Relaxed structures from a DFT study of these cases:
- B in place of one Al atom in the top plane of the Al/Ru-terminated RuAl(110) surface
- B in place of one Al atom 2.1 Å below the Al/Ru-terminated RuAl(110) surface
- B in place of one Al atom 4.2 Å below the Al/Ru-terminated RuAl(110) surface

They can include metastable forms, forms that only their symmetry keeps from distorting, and reference structures, such as a clean host or a free molecule. Many lattices were held, and may come from another functional. Learned potentials proposed many of the starting structures, and made any amorphous part.

A slab (35 Al, 1 B and 36 Ru atoms), relaxed in rev-vdW-DF2 with the first 24 atoms held:
72
Lattice="8.9748 0 0 -2.9916 8.4615 0 0 0 24.1" pbc="T T F"
Ru 4.487 0 5.5
Al 1.994 0.705 5.5
Ru -0.499 1.41 5.5
Al 5.983 2.115 5.5
Ru 3.49 2.821 5.5
Al 0.997 3.526 5.5
Ru -1.496 4.231 5.5
Al 4.986 4.936 5.5
Ru 2.493 5.641 5.5
Al 0 6.346 5.5
Ru -2.493 7.051 5.5
Al 3.989 7.756 5.5
Al 0 0 7.615
Ru 6.482 0.705 7.615
Al 3.989 1.41 7.615
Ru 1.496 2.115 7.615
Al -0.997 2.821 7.615
Ru 5.485 3.526 7.615
Al 2.992 4.231 7.615
Ru 0.499 4.936 7.615
Al -1.994 5.641 7.615
Ru 4.487 6.346 7.615
Al 1.994 7.051 7.615
Ru -0.499 7.756 7.615
Ru 4.487 0.002 9.724
Al 1.991 0.709 9.712
Ru 8.472 1.41 9.726
Al 5.981 2.123 9.705
Ru 3.49 2.818 9.721
Al 0.999 3.519 9.71
Ru -1.493 4.233 9.726
Al 4.989 4.928 9.707
Ru 2.494 5.64 9.723
Al 0.001 6.347 9.714
Ru -2.493 7.049 9.727
Al 3.989 7.755 9.711
Ru 6.467 0.722 11.814
Al 3.98 1.413 11.849
Ru 1.489 2.112 11.843
Ru 5.485 3.523 11.841
Al 2.991 4.217 11.84
Ru 0.514 4.927 11.823
Ru 4.486 6.322 11.818
Al 1.995 7.054 11.835
Ru -0.498 7.768 11.83
Al 5.979 8.46 11.84
Al -0.999 2.829 11.854
Al -1.99 5.632 11.853
Al 4.03 7.771 13.819
Al 1.006 3.528 13.947
Al -0.042 6.328 13.852
Al 2.007 0.712 13.955
Ru 8.474 1.411 13.951
Al 5.987 2.123 13.952
Ru 3.495 2.823 13.952
Ru -1.484 4.227 13.982
Al 4.999 4.932 13.954
Ru 2.504 5.68 13.987
Ru -2.49 7.056 13.957
Ru 1.528 8.428 14
B 1.562 6.865 15.499
Al 0.079 0.021 16.033
Ru 6.439 0.501 15.968
Ru 0.533 5.036 15.997
Ru 4.338 6.49 15.978
Ru -0.365 7.705 16.013
Al 3.984 1.445 16.094
Ru 1.494 2.137 16.054
Al 7.941 2.753 16.07
Ru 5.478 3.523 16.065
Al 3.006 4.227 16.078
Al 6.891 5.67 16.065

A slab (35 Al, 1 B and 36 Ru atoms), relaxed in rev-vdW-DF2 with the first 24 atoms held:
72
Lattice="8.9748 0 0 -2.9916 8.4615 0 0 0 24.1" pbc="T T F"
Ru 4.487 0 5.5
Al 1.994 0.705 5.5
Ru -0.499 1.41 5.5
Al 5.983 2.115 5.5
Ru 3.49 2.821 5.5
Al 0.997 3.526 5.5
Ru -1.496 4.231 5.5
Al 4.986 4.936 5.5
Ru 2.493 5.641 5.5
Al 0 6.346 5.5
Ru -2.493 7.051 5.5
Al 3.989 7.756 5.5
Al 0 0 7.615
Ru 6.482 0.705 7.615
Al 3.989 1.41 7.615
Ru 1.496 2.115 7.615
Al -0.997 2.821 7.615
Ru 5.485 3.526 7.615
Al 2.992 4.231 7.615
Ru 0.499 4.936 7.615
Al -1.994 5.641 7.615
Ru 4.487 6.346 7.615
Al 1.994 7.051 7.615
Ru -0.499 7.756 7.615
Ru 4.486 0.002 9.719
Al 1.99 0.712 9.711
Ru 8.472 1.409 9.727
Al 5.981 2.124 9.709
Ru 3.49 2.821 9.716
Al 0.999 3.517 9.708
Ru -1.492 4.232 9.726
Al 4.991 4.93 9.711
Ru 2.494 5.639 9.72
Al 0 6.347 9.713
Ru -2.493 7.052 9.727
Al 3.988 7.755 9.714
Ru 6.465 0.718 11.819
Al 3.98 1.425 11.831
Ru 1.489 2.116 11.844
Ru 5.49 3.525 11.844
Al 2.999 4.216 11.831
Ru 0.515 4.921 11.819
Ru 4.487 6.329 11.825
Al 1.994 7.051 11.819
Ru -0.5 7.774 11.824
Al 8.968 0.006 11.851
Al -0.998 2.82 11.858
Al -1.989 5.635 11.85
Al -0.035 6.331 13.836
Al 4.02 7.77 13.839
Al 1.992 0.711 13.958
Ru 8.463 1.409 13.973
Al 5.981 2.115 13.96
Ru 3.489 2.82 13.951
Al 0.997 3.525 13.96
Ru -1.485 4.231 13.972
Al 4.986 4.93 13.958
Ru 2.484 5.676 13.964
Ru 6.481 7.051 13.962
Ru 1.502 8.426 13.964
B 2.009 7.057 15.545
Ru 6.37 0.487 15.982
Ru 0.609 5.157 15.981
Al 6.896 5.651 16.041
Ru 4.27 6.441 15.991
Ru -0.282 7.657 15.988
Al -2.908 8.449 16.042
Al 3.972 1.447 16.098
Ru 1.49 2.122 16.061
Al -0.998 2.822 16.071
Ru 5.488 3.518 16.061
Al 3.006 4.192 16.099

A slab (35 Al, 1 B and 36 Ru atoms), relaxed in rev-vdW-DF2 with the first 24 atoms held:
72
Lattice="8.9748 0 0 -2.9916 8.4615 0 0 0 24.1" pbc="T T F"
Ru 4.487 0 5.5
Al 1.994 0.705 5.5
Ru -0.499 1.41 5.5
Al 5.983 2.115 5.5
Ru 3.49 2.821 5.5
Al 0.997 3.526 5.5
Ru -1.496 4.231 5.5
Al 4.986 4.936 5.5
Ru 2.493 5.641 5.5
Al 0 6.346 5.5
Ru -2.493 7.051 5.5
Al 3.989 7.756 5.5
Al 0 0 7.615
Ru 6.482 0.705 7.615
Al 3.989 1.41 7.615
Ru 1.496 2.115 7.615
Al -0.997 2.821 7.615
Ru 5.485 3.526 7.615
Al 2.992 4.231 7.615
Ru 0.499 4.936 7.615
Al -1.994 5.641 7.615
Ru 4.487 6.346 7.615
Al 1.994 7.051 7.615
Ru -0.499 7.756 7.615
Ru 4.491 0.009 9.722
Al 1.993 0.706 9.712
Ru 8.467 1.412 9.719
Al 5.99 2.097 9.715
Ru 3.493 2.82 9.722
Al 0.997 3.526 9.715
Ru 7.475 4.231 9.722
Al 4.979 4.955 9.715
Ru 2.502 5.639 9.718
Al 0.001 6.346 9.712
Ru 6.478 7.042 9.722
Al 3.989 7.757 9.722
Al 0.04 0.015 11.78
Al 3.998 1.406 11.842
Ru 1.494 2.114 11.839
Al 7.974 2.813 11.837
Ru 5.484 3.526 11.784
Al 2.994 4.239 11.837
Ru 0.5 4.939 11.838
Al 6.971 5.647 11.843
Al 1.953 7.037 11.78
Ru -0.499 7.757 11.847
Ru 6.506 0.635 11.929
Ru 4.462 6.416 11.928
B 3.995 7.756 13.732
Al 2.014 0.688 13.936
Ru 8.402 1.303 13.916
Al 5.951 2.224 13.896
Ru 3.464 2.809 13.936
Al 0.998 3.526 13.902
Ru -1.469 4.245 13.936
Al 5.02 4.83 13.896
Ru 2.566 5.75 13.917
Al -0.02 6.366 13.935
Ru 6.347 7.088 13.932
Ru 1.631 8.427 13.933
Ru 6.529 0.494 15.723
Ru 4.434 6.562 15.722
Ru 1.524 2.183 15.999
Al 7.941 2.742 16.022
Al 3.025 4.309 16.021
Ru 0.467 4.87 15.997
Ru -0.501 7.758 16.016
Al 0.133 0.096 16.109
Al 4.016 1.392 16.051
Ru 5.486 3.528 16.051
Al 6.948 5.663 16.05
Al 1.856 6.957 16.11

A slab (35 Al, 1 B and 36 Ru atoms), relaxed in rev-vdW-DF2 with the first 24 atoms held:
72
Lattice="8.9748 0 0 -2.9916 8.4615 0 0 0 24.1" pbc="T T F"
Ru 4.487 0 5.5
Al 1.994 0.705 5.5
Ru -0.499 1.41 5.5
Al 5.983 2.115 5.5
Ru 3.49 2.821 5.5
Al 0.997 3.526 5.5
Ru -1.496 4.231 5.5
Al 4.986 4.936 5.5
Ru 2.493 5.641 5.5
Al 0 6.346 5.5
Ru -2.493 7.051 5.5
Al 3.989 7.756 5.5
Al 0 0 7.615
Ru 6.482 0.705 7.615
Al 3.989 1.41 7.615
Ru 1.496 2.115 7.615
Al -0.997 2.821 7.615
Ru 5.485 3.526 7.615
Al 2.992 4.231 7.615
Ru 0.499 4.936 7.615
Al -1.994 5.641 7.615
Ru 4.487 6.346 7.615
Al 1.994 7.051 7.615
Ru -0.499 7.756 7.615
Ru 4.487 0 9.692
Al 2 0.724 9.709
Ru 8.473 1.401 9.727
Al 5.971 2.125 9.711
Al 0.947 3.505 9.65
Ru 7.478 4.231 9.728
Al 5.035 4.957 9.65
Al 0.013 6.337 9.71
Ru -2.49 7.061 9.726
Al 3.983 7.738 9.709
Ru 3.46 2.903 9.817
Ru 2.523 5.557 9.817
Al -0.001 0 11.819
Ru 6.495 0.707 11.801
Al 4.011 1.348 11.803
Ru 1.573 2.248 11.808
Al 7.954 2.833 11.815
Ru 5.339 3.581 11.808
Ru 0.638 4.882 11.807
Al -1.974 5.63 11.815
Ru 4.411 6.218 11.808
Al 1.971 7.111 11.803
Ru -0.514 7.755 11.801
B 2.987 4.234 11.876
Ru 3.462 2.9 13.777
Ru 2.519 5.56 13.776
Ru 4.487 0 13.908
Al 1.995 0.726 13.885
Ru 8.47 1.406 13.892
Al 5.97 2.126 13.882
Ru 7.477 4.231 13.891
Al 0.011 6.336 13.882
Ru -2.489 7.057 13.892
Al 3.987 7.735 13.885
Al 0.953 3.505 13.965
Al 5.027 4.958 13.964
Al 8.974 0 16.011
Ru 6.484 0.705 15.969
Al 3.983 1.428 15.97
Ru 1.515 2.109 15.998
Al -0.991 2.821 16.02
Ru 5.479 3.51 15.987
Al 2.989 4.231 15.987
Ru 0.501 4.952 15.987
Al 6.971 5.641 16.021
Ru 4.467 6.352 15.998
Al 1.998 7.034 15.97
Ru -0.502 7.756 15.97
